Relaxed point defects in Zr3Pt3Sb4 (I-43d)

Each is one defect in a periodic cell, named by the atoms that it adds and removes. Nearby atoms may have rearranged, and its site needn't be the most stable one. Unless it was free, the lattice is the bulk crystal's, which may come from another functional.

Bi in place of one Pt atom (BiPt23Sb32Zr24, charge +1), loosely relaxed in r2SCAN:
80
Lattice="-9.4469 -9.4469 0 -9.4469 0 -9.4469 0 -9.4469 -9.4469" pbc="T T T"
Sb -18.066 -18.052 -18.05
Zr -12.975 -14.242 -16.529
Pt -10.637 -9.46 -16.536
Sb -15.777 -15.675 -15.656
Pt -14.112 -11.877 -15.364
Zr -9.473 -7.082 -15.36
Sb -10.313 -13.283 -15.014
Sb -8.628 -10.33 -15.019
Pt -11.761 -15.359 -14.172
Zr -16.487 -13.02 -14.175
Zr -11.825 -10.661 -14.181
Pt -7.199 -8.263 -14.153
Sb -15.048 -10.349 -13.376
Sb -13.321 -13.368 -13.309
Sb -5.632 -10.281 -13.299
Pt -9.456 -11.818 -12.958
Zr -14.28 -16.542 -12.89
Sb -10.927 -7.938 -12.674
Sb -7.947 -6.2 -12.628
Pt -13.012 -9.495 -11.901
Pt -3.527 -9.499 -11.859
Zr -10.653 -14.157 -11.802
Pt -15.354 -14.117 -11.754
Zr -8.269 -9.476 -11.8
Zr -10.6 -4.705 -11.818
Sb -7.964 -3.195 -10.974
Sb -7.932 -12.674 -10.947
Sb -10.955 -10.932 -10.925
Pt -9.464 -16.531 -10.622
Zr -14.177 -11.816 -10.626
Zr -4.681 -11.826 -10.641
Pt -9.464 -7.057 -10.616
Sb -13.296 -15.007 -10.302
Sb -15.059 -8.591 -10.339
Sb -5.495 -8.591 -10.31
Sb -13.373 -5.574 -10.264
Zr -12.004 -8.157 -9.725
Pt -6.978 -10.669 -9.5
Pt -16.55 -10.617 -9.489
Zr -2.334 -8.299 -9.467
Pt -11.801 -3.579 -9.466
Zr -7.129 -15.325 -9.429
Pt -11.796 -12.974 -9.448
Zr -7.041 -5.859 -9.436
Sb -8.226 -8.5 -8.734
Sb -10.324 -15.023 -8.594
Sb -10.294 -5.6 -8.564
Pt -4.641 -7.082 -8.273
Zr -9.449 -2.359 -8.281
Zr -9.397 -11.83 -8.227
Pt -14.256 -7.098 -8.244
Sb -6.201 -3.175 -7.965
Sb -6.201 -12.683 -7.941
Sb -12.696 -11.005 -7.904
Sb -3.201 -10.984 -7.948
Bi -10.635 -8.809 -7.236
Pt -8.298 -14.135 -7.131
Zr -15.475 -9.434 -7.069
Zr -5.806 -9.429 -7.099
Pt -8.246 -4.67 -7.107
Zr -3.563 -4.709 -7.081
Sb -6.177 -6.205 -6.252
Sb -3.194 -7.937 -6.223
Sb -13.093 -7.902 -5.927
Pt -4.793 -2.338 -5.884
Zr -9.258 -6.764 -5.671
Sb -10.311 -13.292 -5.581
Sb -8.459 -10.461 -5.622
Pt -7.069 -8.273 -4.78
Zr -11.828 -10.627 -4.742
Pt -2.354 -5.894 -4.718
Zr -7.074 -3.531 -4.713
Sb -3.855 -3.852 -3.888
Zr -4.72 -7.113 -3.555
Pt -9.471 -11.793 -3.549
Sb -10.942 -7.963 -3.235
Sb -7.872 -6.277 -3.139
Zr -8.268 -9.464 -2.421
Pt -5.886 -4.717 -2.394
Sb -1.51 -1.526 -1.51

Bi in place of one Pt atom (BiPt23Sb32Zr24, charge -1), loosely relaxed in r2SCAN:
80
Lattice="-9.4469 -9.4469 0 -9.4469 0 -9.4469 0 -9.4469 -9.4469" pbc="T T T"
Sb -18.085 -18.047 -18.052
Zr -12.97 -14.259 -16.545
Pt -10.632 -9.47 -16.527
Sb -15.779 -15.701 -15.653
Pt -14.052 -11.891 -15.358
Zr -9.473 -7.08 -15.339
Sb -10.307 -13.326 -15.015
Sb -8.627 -10.346 -15.016
Pt -11.764 -15.389 -14.175
Zr -16.442 -13.051 -14.175
Zr -11.806 -10.658 -14.157
Pt -7.195 -8.286 -14.137
Sb -14.987 -10.363 -13.357
Sb -13.321 -13.401 -13.296
Sb -5.628 -10.304 -13.307
Pt -9.44 -11.848 -12.965
Zr -14.261 -16.565 -12.911
Sb -10.939 -7.947 -12.64
Sb -7.97 -6.242 -12.606
Zr -10.675 -14.172 -11.796
Pt -12.986 -9.48 -11.848
Zr -8.272 -9.491 -11.768
Pt -3.54 -9.485 -11.837
Zr -10.578 -4.725 -11.797
Pt -15.361 -14.205 -11.745
Sb -7.971 -3.227 -11.023
Sb -7.929 -12.684 -10.932
Sb -10.934 -10.959 -10.92
Pt -9.469 -16.532 -10.634
Zr -14.222 -11.818 -10.645
Zr -4.693 -11.841 -10.644
Pt -9.467 -7.128 -10.574
Sb -13.284 -14.999 -10.285
Sb -15.074 -8.618 -10.337
Sb -5.517 -8.583 -10.287
Sb -13.354 -5.61 -10.28
Zr -11.983 -8.255 -9.551
Pt -6.97 -10.667 -9.478
Pt -16.644 -10.635 -9.503
Zr -2.333 -8.289 -9.468
Pt -11.807 -3.586 -9.479
Zr -7.136 -15.337 -9.448
Pt -11.76 -12.976 -9.412
Zr -7.055 -5.9 -9.425
Sb -10.303 -15.023 -8.588
Sb -8.265 -8.52 -8.639
Sb -10.328 -5.634 -8.559
Pt -14.283 -7.102 -8.258
Pt -4.63 -7.077 -8.255
Zr -9.464 -2.398 -8.274
Zr -9.379 -11.77 -8.202
Sb -12.946 -10.938 -8.158
Sb -3.185 -10.989 -7.955
Sb -6.233 -3.192 -7.992
Sb -6.184 -12.695 -7.928
Pt -8.286 -14.141 -7.12
Zr -15.515 -9.468 -7.093
Zr -5.75 -9.447 -7.087
Pt -8.256 -4.694 -7.115
Zr -3.541 -4.676 -7.082
Bi -10.625 -9.111 -7.023
Sb -3.174 -7.937 -6.208
Sb -6.173 -6.206 -6.241
Sb -13.08 -7.897 -5.995
Pt -4.774 -2.343 -5.921
Zr -9.248 -6.854 -5.731
Sb -10.319 -13.289 -5.592
Sb -8.257 -10.568 -5.576
Pt -7.007 -8.288 -4.754
Zr -11.901 -10.665 -4.678
Pt -2.354 -5.894 -4.7
Zr -7.073 -3.561 -4.73
Sb -3.878 -3.862 -3.886
Pt -9.529 -11.774 -3.567
Zr -4.69 -7.115 -3.52
Sb -10.935 -7.976 -3.247
Sb -7.889 -6.286 -3.171
Zr -8.267 -9.471 -2.44
Pt -5.897 -4.735 -2.383
Sb -1.518 -1.523 -1.504

Bi in place of one Pt atom (BiPt23Sb32Zr24, atomic moments summing to 0.7 μB), loosely relaxed in r2SCAN:
80
Lattice="-9.4469 -9.4469 0 -9.4469 0 -9.4469 0 -9.4469 -9.4469" pbc="T T T"
Sb -18.073 -18.061 -18.051
Zr -12.963 -14.261 -16.535
Pt -10.633 -9.474 -16.531
Sb -15.768 -15.706 -15.647
Pt -14.074 -11.9 -15.359
Zr -9.474 -7.092 -15.343
Sb -10.309 -13.314 -15.011
Sb -8.631 -10.346 -15.011
Pt -11.757 -15.388 -14.175
Zr -16.457 -13.049 -14.172
Zr -11.815 -10.667 -14.165
Pt -7.201 -8.284 -14.138
Sb -15.013 -10.367 -13.366
Sb -13.31 -13.393 -13.298
Sb -5.636 -10.3 -13.292
Pt -9.452 -11.841 -12.953
Zr -14.271 -16.559 -12.91
Sb -10.936 -7.951 -12.658
Sb -7.952 -6.225 -12.607
Pt -12.999 -9.492 -11.867
Pt -3.535 -9.5 -11.851
Zr -10.664 -14.173 -11.795
Zr -8.277 -9.487 -11.768
Zr -10.589 -4.719 -11.807
Pt -15.35 -14.153 -11.744
Sb -7.968 -3.208 -11.006
Sb -7.933 -12.677 -10.927
Sb -10.946 -10.947 -10.91
Pt -9.463 -16.538 -10.629
Zr -14.186 -11.824 -10.624
Zr -4.698 -11.838 -10.633
Pt -9.479 -7.099 -10.597
Sb -13.283 -15.014 -10.296
Sb -15.064 -8.613 -10.334
Sb -5.502 -8.597 -10.3
Sb -13.369 -5.592 -10.267
Zr -11.99 -8.183 -9.649
Pt -6.998 -10.658 -9.462
Pt -16.585 -10.635 -9.49
Zr -2.329 -8.302 -9.467
Pt -11.806 -3.585 -9.474
Zr -7.133 -15.342 -9.433
Pt -11.786 -12.982 -9.424
Zr -7.033 -5.867 -9.428
Sb -8.213 -8.447 -8.67
Sb -10.316 -15.034 -8.586
Sb -10.317 -5.62 -8.562
Pt -14.268 -7.106 -8.25
Pt -4.624 -7.092 -8.265
Zr -9.457 -2.389 -8.279
Zr -9.384 -11.834 -8.201
Sb -12.826 -11.011 -7.968
Sb -6.225 -3.2 -7.977
Sb -6.191 -12.698 -7.933
Sb -3.192 -10.995 -7.95
Bi -10.608 -9.043 -7.187
Pt -8.288 -14.159 -7.116
Zr -15.5 -9.456 -7.072
Zr -5.763 -9.453 -7.091
Pt -8.255 -4.697 -7.107
Zr -3.562 -4.713 -7.071
Sb -3.183 -7.948 -6.21
Sb -6.176 -6.221 -6.246
Sb -13.059 -7.913 -5.979
Pt -4.818 -2.372 -5.881
Zr -9.273 -6.838 -5.726
Sb -10.318 -13.303 -5.578
Sb -8.32 -10.558 -5.599
Pt -7.043 -8.297 -4.77
Zr -11.88 -10.645 -4.73
Pt -2.36 -5.904 -4.704
Zr -7.089 -3.567 -4.709
Sb -3.874 -3.87 -3.874
Pt -9.518 -11.779 -3.559
Zr -4.716 -7.122 -3.534
Sb -10.938 -7.982 -3.242
Sb -7.89 -6.29 -3.168
Zr -8.268 -9.477 -2.436
Pt -5.903 -4.737 -2.377
Sb -1.52 -1.528 -1.506

Mn in place of one Pt atom (MnPt23Sb32Zr24, charge +3, atomic moments summing to 3.6 μB), relaxed in r2SCAN:
80
Lattice="-9.4469 -9.4469 0 -9.4469 0 -9.4469 0 -9.4469 -9.4469" pbc="T T T"
Sb -18.031 -18.043 -18.044
Zr -13.01 -14.128 -16.522
Pt -10.624 -9.457 -16.55
Sb -15.684 -15.678 -15.692
Pt -14.182 -11.807 -15.341
Zr -9.45 -7.096 -15.345
Sb -10.317 -13.303 -15.013
Sb -8.593 -10.299 -15.021
Pt -11.833 -15.344 -14.158
Zr -16.529 -13.018 -14.151
Zr -11.817 -10.621 -14.186
Pt -7.065 -8.258 -14.19
Sb -13.333 -13.32 -13.316
Sb -15.024 -10.292 -13.323
Sb -5.561 -10.281 -13.334
Zr -14.182 -16.517 -12.975
Pt -9.443 -11.811 -12.987
Sb -10.936 -7.931 -12.675
Sb -7.942 -6.232 -12.675
Pt -15.356 -14.182 -11.799
Zr -10.64 -14.174 -11.806
Pt -12.989 -9.438 -11.833
Zr -8.244 -9.441 -11.831
Pt -3.539 -9.449 -11.797
Zr -10.639 -4.723 -11.806
Sb -7.933 -12.646 -10.958
Sb -10.963 -10.953 -10.969
Sb -7.938 -3.227 -10.938
Zr -14.175 -11.829 -10.661
Pt -9.444 -16.539 -10.626
Zr -4.72 -11.798 -10.622
Pt -9.427 -7.072 -10.634
Sb -13.315 -15.044 -10.301
Sb -15.007 -8.607 -10.283
Sb -5.578 -8.586 -10.297
Sb -13.334 -5.582 -10.284
Pt -11.831 -12.996 -9.476
Pt -16.521 -10.635 -9.451
Zr -11.823 -8.25 -9.534
Zr -7.088 -5.893 -9.461
Pt -11.815 -3.547 -9.459
Zr -7.09 -15.35 -9.441
Pt -7.078 -10.607 -9.441
Zr -2.355 -8.263 -9.443
Sb -10.311 -15.03 -8.606
Sb -8.72 -8.65 -8.62
Sb -10.288 -5.562 -8.599
Zr -9.439 -11.904 -8.301
Pt -4.729 -7.09 -8.267
Zr -9.446 -2.354 -8.261
Pt -14.168 -7.108 -8.245
Sb -6.242 -12.646 -7.931
Sb -12.558 -10.962 -7.914
Sb -3.224 -10.96 -7.941
Sb -6.214 -3.218 -7.943
Pt -8.268 -14.18 -7.099
Zr -15.364 -9.459 -7.081
Mn -10.617 -9.46 -7.051
Zr -5.889 -9.452 -7.086
Pt -8.27 -4.696 -7.083
Zr -3.556 -4.743 -7.086
Sb -12.519 -7.895 -6.301
Sb -6.26 -6.252 -6.268
Sb -3.207 -7.946 -6.245
Zr -9.415 -7.011 -5.867
Pt -4.719 -2.342 -5.921
Sb -10.291 -13.327 -5.573
Sb -8.675 -10.294 -5.56
Pt -7.083 -8.28 -4.745
Pt -2.376 -5.908 -4.738
Zr -7.089 -3.531 -4.729
Zr -11.823 -10.667 -4.62
Sb -3.881 -3.876 -3.893
Pt -9.426 -11.834 -3.526
Zr -4.719 -7.084 -3.537
Sb -10.948 -7.944 -3.213
Sb -7.939 -6.252 -3.208
Pt -5.909 -4.722 -2.379
Zr -8.236 -9.465 -2.339
Sb -1.491 -1.513 -1.5

Mn in place of one Pt atom (MnPt23Sb32Zr24, charge +1, atomic moments summing to 3.5 μB), relaxed in r2SCAN:
80
Lattice="-9.4469 -9.4469 0 -9.4469 0 -9.4469 0 -9.4469 -9.4469" pbc="T T T"
Sb -18.036 -18.05 -18.04
Zr -12.992 -14.16 -16.523
Pt -10.63 -9.457 -16.546
Sb -15.681 -15.673 -15.68
Pt -14.18 -11.804 -15.348
Zr -9.448 -7.091 -15.344
Sb -10.304 -13.312 -15.022
Sb -8.595 -10.302 -15.024
Pt -11.827 -15.345 -14.166
Zr -16.525 -12.995 -14.16
Zr -11.82 -10.625 -14.181
Pt -7.08 -8.259 -14.183
Sb -13.324 -13.312 -13.316
Sb -15.026 -10.299 -13.318
Sb -5.56 -10.283 -13.342
Zr -14.172 -16.516 -12.977
Pt -9.441 -11.814 -12.991
Sb -10.945 -7.937 -12.668
Sb -7.943 -6.228 -12.673
Pt -15.351 -14.179 -11.81
Zr -10.63 -14.166 -11.811
Pt -12.987 -9.451 -11.833
Zr -8.257 -9.444 -11.825
Pt -3.539 -9.441 -11.811
Zr -10.632 -4.722 -11.81
Sb -7.932 -12.65 -10.96
Sb -10.964 -10.964 -10.969
Sb -7.929 -3.22 -10.942
Pt -9.439 -16.538 -10.62
Zr -14.163 -11.824 -10.623
Zr -4.719 -11.796 -10.62
Pt -9.424 -7.083 -10.632
Sb -13.317 -15.044 -10.307
Sb -14.997 -8.605 -10.281
Sb -5.579 -8.585 -10.306
Sb -13.328 -5.579 -10.29
Pt -11.831 -13.001 -9.47
Pt -7.076 -10.61 -9.456
Zr -11.794 -8.253 -9.467
Zr -7.095 -5.9 -9.471
Pt -11.812 -3.542 -9.462
Zr -7.096 -15.344 -9.446
Pt -16.515 -10.633 -9.449
Zr -2.354 -8.266 -9.445
Sb -10.304 -15.025 -8.596
Sb -8.702 -8.65 -8.602
Sb -10.294 -5.569 -8.606
Zr -9.459 -11.842 -8.294
Pt -4.728 -7.093 -8.268
Zr -9.446 -2.359 -8.258
Pt -14.177 -7.089 -8.248
Sb -6.245 -12.644 -7.933
Sb -12.574 -10.953 -7.911
Sb -3.226 -10.962 -7.942
Sb -6.217 -3.224 -7.946
Pt -8.267 -14.174 -7.094
Mn -10.622 -9.458 -7.066
Zr -15.366 -9.438 -7.085
Zr -5.903 -9.438 -7.09
Pt -8.268 -4.711 -7.099
Zr -3.55 -4.747 -7.098
Sb -12.557 -7.927 -6.28
Sb -6.255 -6.255 -6.254
Sb -3.213 -7.942 -6.237
Zr -9.446 -7.051 -5.872
Pt -4.725 -2.363 -5.922
Sb -10.293 -13.322 -5.571
Sb -8.675 -10.282 -5.57
Zr -11.815 -10.668 -4.673
Pt -7.081 -8.281 -4.731
Pt -2.366 -5.908 -4.734
Zr -7.084 -3.544 -4.739
Sb -3.874 -3.877 -3.886
Pt -9.427 -11.827 -3.526
Zr -4.718 -7.088 -3.526
Sb -10.95 -7.933 -3.211
Sb -7.939 -6.247 -3.211
Pt -5.906 -4.721 -2.379
Zr -8.249 -9.467 -2.345
Sb -1.502 -1.508 -1.505

Mn in place of one Pt atom (MnPt23Sb32Zr24, charge -1, atomic moments summing to 2 μB), relaxed in r2SCAN:
80
Lattice="-9.4469 -9.4469 0 -9.4469 0 -9.4469 0 -9.4469 -9.4469" pbc="T T T"
Sb -18.033 -18.049 -18.038
Zr -12.993 -14.176 -16.526
Pt -10.63 -9.455 -16.544
Sb -15.669 -15.681 -15.682
Pt -14.186 -11.806 -15.349
Zr -9.447 -7.093 -15.336
Sb -10.29 -13.312 -15.028
Sb -8.586 -10.306 -15.031
Pt -11.815 -15.341 -14.178
Zr -16.535 -12.983 -14.169
Zr -11.821 -10.632 -14.181
Pt -7.075 -8.268 -14.184
Sb -13.322 -13.313 -13.317
Sb -15.04 -10.298 -13.322
Sb -5.559 -10.296 -13.325
Zr -14.16 -16.528 -12.989
Pt -9.441 -11.803 -12.991
Sb -10.955 -7.942 -12.663
Sb -7.937 -6.232 -12.67
Pt -15.35 -14.171 -11.809
Zr -10.618 -14.163 -11.816
Pt -12.995 -9.466 -11.837
Zr -8.259 -9.454 -11.82
Pt -3.543 -9.428 -11.806
Zr -10.647 -4.714 -11.815
Sb -7.939 -12.668 -10.958
Sb -10.967 -10.964 -10.964
Sb -7.929 -3.214 -10.943
Pt -9.444 -16.547 -10.622
Zr -14.154 -11.807 -10.596
Zr -4.721 -11.803 -10.613
Pt -9.435 -7.083 -10.635
Sb -13.318 -15.041 -10.301
Sb -15.007 -8.593 -10.299
Sb -5.587 -8.586 -10.305
Sb -13.318 -5.58 -10.305
Pt -11.821 -12.999 -9.464
Pt -7.079 -10.623 -9.466
Zr -7.104 -5.921 -9.455
Pt -11.812 -3.54 -9.451
Zr -7.096 -15.349 -9.449
Pt -16.511 -10.627 -9.443
Zr -11.788 -8.272 -9.407
Zr -2.349 -8.265 -9.444
Sb -10.294 -15.019 -8.596
Sb -8.689 -8.641 -8.59
Sb -10.293 -5.573 -8.607
Zr -9.457 -11.768 -8.256
Pt -14.17 -7.082 -8.261
Pt -4.732 -7.098 -8.262
Zr -9.449 -2.361 -8.259
Sb -6.245 -12.66 -7.939
Sb -3.231 -10.956 -7.939
Sb -12.571 -10.946 -7.905
Sb -6.207 -3.22 -7.942
Pt -8.264 -14.189 -7.074
Mn -10.626 -9.451 -7.087
Zr -15.321 -9.439 -7.085
Zr -5.947 -9.435 -7.089
Pt -8.262 -4.709 -7.113
Zr -3.544 -4.742 -7.091
Sb -12.572 -7.945 -6.273
Sb -3.219 -7.945 -6.234
Sb -6.25 -6.237 -6.238
Zr -9.463 -7.125 -5.905
Pt -4.716 -2.371 -5.908
Sb -10.29 -13.316 -5.571
Sb -8.684 -10.274 -5.587
Zr -11.803 -10.622 -4.765
Pt -7.092 -8.271 -4.73
Pt -2.359 -5.909 -4.741
Zr -7.074 -3.541 -4.731
Sb -3.867 -3.878 -3.87
Pt -9.431 -11.821 -3.529
Zr -4.724 -7.089 -3.53
Sb -10.955 -7.93 -3.218
Sb -7.947 -6.232 -3.212
Zr -8.254 -9.465 -2.356
Pt -5.905 -4.726 -2.374
Sb -1.515 -1.507 -1.513

Mn in place of one Pt atom (MnPt23Sb32Zr24, charge -2, atomic moments summing to 1.2 μB), relaxed in r2SCAN:
80
Lattice="-9.4469 -9.4469 0 -9.4469 0 -9.4469 0 -9.4469 -9.4469" pbc="T T T"
Sb -18.031 -18.05 -18.046
Zr -12.989 -14.186 -16.536
Pt -10.623 -9.454 -16.545
Sb -15.672 -15.681 -15.689
Pt -14.173 -11.814 -15.354
Zr -9.448 -7.091 -15.34
Sb -10.282 -13.323 -15.028
Sb -8.583 -10.309 -15.035
Pt -11.823 -15.349 -14.19
Zr -16.536 -12.968 -14.18
Zr -11.81 -10.631 -14.182
Pt -7.077 -8.267 -14.188
Sb -13.317 -13.317 -13.318
Sb -15.027 -10.295 -13.329
Sb -5.552 -10.294 -13.331
Zr -14.155 -16.532 -13.002
Pt -9.436 -11.801 -12.992
Sb -10.954 -7.941 -12.663
Sb -7.937 -6.233 -12.671
Pt -15.351 -14.17 -11.814
Zr -10.621 -14.16 -11.818
Pt -12.984 -9.474 -11.832
Zr -8.251 -9.46 -11.817
Pt -3.534 -9.424 -11.82
Zr -10.637 -4.715 -11.819
Sb -7.936 -12.673 -10.957
Sb -10.96 -10.969 -10.96
Sb -7.934 -3.216 -10.954
Pt -9.441 -16.547 -10.63
Zr -14.15 -11.806 -10.595
Zr -4.718 -11.812 -10.63
Pt -9.424 -7.102 -10.633
Sb -13.314 -15.039 -10.308
Sb -15.001 -8.596 -10.302
Sb -5.573 -8.592 -10.312
Sb -13.314 -5.589 -10.319
Zr -7.096 -15.343 -9.457
Pt -11.827 -12.992 -9.451
Pt -16.515 -10.632 -9.45
Pt -7.065 -10.629 -9.476
Zr -2.337 -8.272 -9.451
Zr -7.101 -5.939 -9.451
Pt -11.812 -3.546 -9.457
Zr -11.746 -8.296 -9.346
Sb -10.291 -15.016 -8.602
Sb -8.656 -8.65 -8.567
Sb -10.291 -5.582 -8.615
Pt -14.171 -7.078 -8.269
Pt -4.721 -7.098 -8.267
Zr -9.451 -2.371 -8.264
Zr -9.487 -11.7 -8.247
Sb -6.242 -12.663 -7.941
Sb -3.222 -10.959 -7.945
Sb -12.584 -10.924 -7.895
Sb -6.211 -3.226 -7.949
Pt -8.268 -14.181 -7.074
Zr -15.333 -9.443 -7.093
Mn -10.628 -9.44 -7.097
Zr -5.923 -9.439 -7.096
Pt -8.263 -4.719 -7.126
Zr -3.545 -4.736 -7.093
Sb -12.581 -7.966 -6.291
Sb -3.21 -7.943 -6.236
Sb -6.245 -6.236 -6.241
Zr -9.495 -7.187 -5.916
Pt -4.723 -2.374 -5.912
Sb -10.289 -13.306 -5.574
Sb -8.664 -10.257 -5.619
Zr -11.754 -10.594 -4.841
Pt -7.078 -8.265 -4.727
Pt -2.355 -5.904 -4.746
Zr -7.07 -3.547 -4.734
Sb -3.865 -3.87 -3.872
Pt -9.421 -11.801 -3.543
Zr -4.714 -7.087 -3.525
Sb -10.953 -7.929 -3.226
Sb -7.95 -6.226 -3.226
Zr -8.247 -9.462 -2.369
Pt -5.905 -4.729 -2.381
Sb -1.518 -1.511 -1.524

Mn in place of one Pt atom (MnPt23Sb32Zr24, atomic moments summing to 2.7 μB), relaxed in r2SCAN:
80
Lattice="-9.4469 -9.4469 0 -9.4469 0 -9.4469 0 -9.4469 -9.4469" pbc="T T T"
Sb -18.036 -18.048 -18.039
Zr -12.996 -14.175 -16.523
Pt -10.63 -9.457 -16.545
Sb -15.677 -15.681 -15.685
Pt -14.181 -11.805 -15.346
Zr -9.448 -7.093 -15.339
Sb -10.301 -13.311 -15.025
Sb -8.59 -10.305 -15.028
Pt -11.825 -15.341 -14.173
Zr -16.526 -12.996 -14.161
Zr -11.819 -10.626 -14.18
Pt -7.077 -8.267 -14.182
Sb -13.323 -13.312 -13.315
Sb -15.032 -10.301 -13.319
Sb -5.562 -10.295 -13.328
Zr -14.166 -16.529 -12.99
Pt -9.444 -11.81 -12.992
Sb -10.953 -7.938 -12.663
Sb -7.943 -6.231 -12.672
Pt -15.351 -14.177 -11.811
Zr -10.632 -14.163 -11.814
Pt -12.993 -9.459 -11.834
Zr -8.262 -9.448 -11.828
Pt -3.544 -9.432 -11.807
Zr -10.647 -4.715 -11.816
Sb -7.937 -12.655 -10.961
Sb -10.968 -10.967 -10.967
Sb -7.93 -3.215 -10.944
Pt -9.441 -16.535 -10.62
Zr -14.155 -11.808 -10.602
Zr -4.719 -11.799 -10.617
Pt -9.433 -7.079 -10.632
Sb -13.318 -15.044 -10.307
Sb -15.007 -8.592 -10.294
Sb -5.586 -8.582 -10.309
Sb -13.324 -5.582 -10.299
Pt -11.829 -13.004 -9.465
Pt -7.076 -10.616 -9.462
Zr -7.097 -5.899 -9.47
Pt -11.815 -3.541 -9.454
Zr -7.093 -15.347 -9.445
Pt -16.513 -10.628 -9.447
Zr -11.797 -8.278 -9.418
Zr -2.353 -8.267 -9.447
Sb -10.303 -15.027 -8.593
Sb -8.688 -8.643 -8.606
Sb -10.297 -5.572 -8.603
Zr -9.469 -11.839 -8.292
Pt -14.168 -7.089 -8.253
Pt -4.731 -7.095 -8.268
Zr -9.447 -2.36 -8.26
Sb -6.246 -12.647 -7.933
Sb -3.229 -10.96 -7.94
Sb -12.564 -10.942 -7.906
Sb -6.214 -3.221 -7.943
Pt -8.267 -14.176 -7.087
Mn -10.565 -9.461 -7.075
Zr -15.333 -9.439 -7.086
Zr -5.914 -9.437 -7.089
Pt -8.269 -4.712 -7.103
Zr -3.548 -4.738 -7.094
Sb -12.557 -7.949 -6.273
Sb -3.217 -7.942 -6.238
Sb -6.256 -6.249 -6.25
Zr -9.465 -7.065 -5.869
Pt -4.718 -2.365 -5.915
Sb -10.294 -13.316 -5.572
Sb -8.666 -10.281 -5.566
Zr -11.817 -10.618 -4.748
Pt -7.08 -8.276 -4.728
Pt -2.364 -5.908 -4.74
Zr -7.076 -3.546 -4.736
Sb -3.874 -3.875 -3.876
Pt -9.432 -11.825 -3.529
Zr -4.718 -7.087 -3.528
Sb -10.955 -7.927 -3.209
Sb -7.943 -6.243 -3.212
Pt -5.91 -4.726 -2.375
Zr -8.254 -9.465 -2.345
Sb -1.513 -1.509 -1.513

Mn in place of one Pt atom (MnPt23Sb32Zr24, charge +2, atomic moments summing to 4.2 μB), relaxed in r2SCAN:
80
Lattice="-9.4469 -9.4469 0 -9.4469 0 -9.4469 0 -9.4469 -9.4469" pbc="T T T"
Sb -18.035 -18.048 -18.044
Zr -12.994 -14.15 -16.522
Pt -10.628 -9.456 -16.549
Sb -15.678 -15.68 -15.68
Pt -14.181 -11.805 -15.346
Zr -9.449 -7.096 -15.347
Sb -10.308 -13.302 -15.022
Sb -8.596 -10.304 -15.024
Pt -11.816 -15.342 -14.159
Zr -16.523 -13.013 -14.155
Zr -11.823 -10.622 -14.186
Pt -7.081 -8.261 -14.186
Sb -13.324 -13.315 -13.317
Sb -15.028 -10.298 -13.323
Sb -5.567 -10.283 -13.335
Zr -14.176 -16.518 -12.972
Pt -9.444 -11.813 -12.988
Sb -10.939 -7.934 -12.677
Sb -7.94 -6.23 -12.673
Pt -15.35 -14.182 -11.81
Zr -10.631 -14.168 -11.81
Pt -12.991 -9.439 -11.837
Zr -8.257 -9.446 -11.832
Pt -3.544 -9.448 -11.8
Zr -10.633 -4.72 -11.807
Sb -7.931 -12.646 -10.959
Sb -10.968 -10.955 -10.971
Sb -7.928 -3.221 -10.943
Pt -9.445 -16.536 -10.623
Zr -14.167 -11.829 -10.641
Zr -4.719 -11.795 -10.613
Pt -9.43 -7.072 -10.636
Sb -13.316 -15.044 -10.306
Sb -15.003 -8.604 -10.284
Sb -5.586 -8.586 -10.301
Sb -13.33 -5.578 -10.285
Pt -11.829 -12.999 -9.476
Pt -16.514 -10.633 -9.452
Zr -11.816 -8.245 -9.529
Zr -7.091 -5.893 -9.468
Pt -11.813 -3.543 -9.46
Zr -7.092 -15.347 -9.441
Pt -7.082 -10.61 -9.444
Zr -2.359 -8.267 -9.445
Sb -10.307 -15.028 -8.599
Sb -8.713 -8.642 -8.616
Sb -10.293 -5.566 -8.598
Zr -9.441 -11.9 -8.293
Pt -4.726 -7.095 -8.269
Zr -9.443 -2.355 -8.26
Pt -14.169 -7.099 -8.246
Sb -6.241 -12.646 -7.931
Sb -12.56 -10.964 -7.913
Sb -3.224 -10.963 -7.939
Sb -6.213 -3.216 -7.944
Pt -8.262 -14.183 -7.097
Zr -15.367 -9.443 -7.081
Mn -10.625 -9.448 -7.058
Zr -5.898 -9.442 -7.09
Zr -3.55 -4.751 -7.091
Pt -8.262 -4.705 -7.093
Sb -12.56 -7.917 -6.266
Sb -6.247 -6.251 -6.255
Sb -3.21 -7.942 -6.239
Zr -9.421 -7.007 -5.87
Pt -4.718 -2.351 -5.921
Sb -10.291 -13.326 -5.577
Sb -8.68 -10.29 -5.566
Pt -7.088 -8.282 -4.741
Pt -2.368 -5.905 -4.734
Zr -7.083 -3.539 -4.737
Zr -11.83 -10.663 -4.635
Sb -3.877 -3.875 -3.887
Pt -9.427 -11.834 -3.528
Zr -4.721 -7.086 -3.532
Sb -10.951 -7.944 -3.209
Sb -7.937 -6.25 -3.208
Pt -5.906 -4.722 -2.377
Zr -8.248 -9.467 -2.342
Sb -1.496 -1.512 -1.503
